Relaxed structures from a DFT study of Cr on S's site in free-standing monolayer 2H-MoS2

They can include metastable forms and reference structures, such as a clean host or a free molecule. Learned potentials proposed many of the starting structures, and made any amorphous part.

A slab (CrMo36S71, charge -1, net moment 3 μB), relaxed in rev-vdW-DF2:
108
Lattice="19.0201 0 0 -9.5101 16.4719 0 0 0 19" pbc="T T F"
S 0 1.83 7.763
S 3.211 1.813 7.807
S 15.81 1.814 7.808
S -1.591 4.619 7.808
S 1.59 4.619 7.809
S -7.89 15.53 7.809
S 7.89 15.53 7.807
S 6.352 1.83 7.896
S 9.51 1.831 7.916
S 12.669 1.83 7.896
S 4.76 4.579 7.89
S 7.927 4.576 7.918
S 11.093 4.576 7.918
S 14.26 4.579 7.89
S -3.176 7.331 7.897
S 3.176 7.33 7.897
S 6.341 7.323 7.918
S 9.51 7.321 7.925
S 12.679 7.323 7.918
S 0 7.351 7.875
S -4.755 10.066 7.916
S -1.586 10.075 7.907
S 1.586 10.075 7.907
S 4.755 10.066 7.916
S 7.924 10.064 7.918
S 11.096 10.064 7.918
S -6.335 12.802 7.897
S -3.163 12.806 7.907
S 0 12.811 7.911
S 3.163 12.806 7.906
S 6.334 12.801 7.896
S 9.51 12.805 7.889
S -4.729 15.542 7.875
S 4.729 15.541 7.874
S -1.576 15.553 7.906
S 1.577 15.553 7.906
Mo -0.001 0.002 9.311
Mo -1.583 2.745 9.311
Mo 1.584 2.743 9.311
Mo 3.169 0.002 9.399
Mo 15.852 0 9.399
Mo 4.741 2.737 9.438
Mo 14.28 2.737 9.438
Mo -3.156 5.482 9.438
Mo -0.001 5.489 9.4
Mo 3.156 5.482 9.438
Mo -7.925 13.744 9.438
Mo 7.926 13.743 9.438
Mo 7.921 2.742 9.48
Mo 11.1 2.742 9.48
Mo 6.334 5.487 9.477
Mo 9.51 5.488 9.489
Mo 12.687 5.487 9.477
Mo -4.75 8.234 9.481
Mo -1.584 8.238 9.462
Mo 1.584 8.237 9.462
Mo 4.75 8.233 9.481
Mo 7.923 8.237 9.489
Mo 11.097 8.237 9.489
Mo -6.34 10.987 9.481
Mo -3.168 10.982 9.48
Mo 0 10.982 9.478
Mo 3.168 10.982 9.48
Mo 6.34 10.986 9.48
Mo 9.51 10.989 9.477
Mo -4.753 13.727 9.461
Mo -1.584 13.726 9.478
Mo 1.585 13.726 9.478
Mo 4.753 13.727 9.461
Mo -3.169 16.47 9.461
Mo 0 16.47 9.48
Mo 3.17 16.47 9.461
S 3.068 1.824 10.96
S 6.31 1.828 11.029
S 9.51 1.828 11.048
S 12.711 1.828 11.028
S 15.953 1.824 10.96
S -1.529 4.49 10.961
S 1.528 4.489 10.96
S 4.725 4.558 11.017
S 7.915 4.571 11.049
S 11.105 4.57 11.049
S 14.295 4.558 11.017
S -3.153 7.296 11.029
S 0 7.291 11.006
S 3.153 7.296 11.029
S 6.331 7.315 11.05
S 12.689 7.315 11.05
S -4.753 10.067 11.048
S -1.583 10.058 11.042
S 1.583 10.058 11.042
S 4.753 10.067 11.048
S 7.926 10.077 11.05
S 11.094 10.077 11.05
S -6.353 12.839 11.029
S -3.176 12.817 11.042
S 0 12.812 11.046
S 3.176 12.817 11.042
S 6.353 12.839 11.028
S 9.51 12.846 11.017
S -7.971 15.65 10.96
S -4.781 15.572 11.006
S -1.593 15.559 11.042
S 1.593 15.559 11.042
S 4.781 15.571 11.005
S 7.971 15.648 10.96
S 9.51 7.321 11.056
Cr 0.001 1.83 11.237
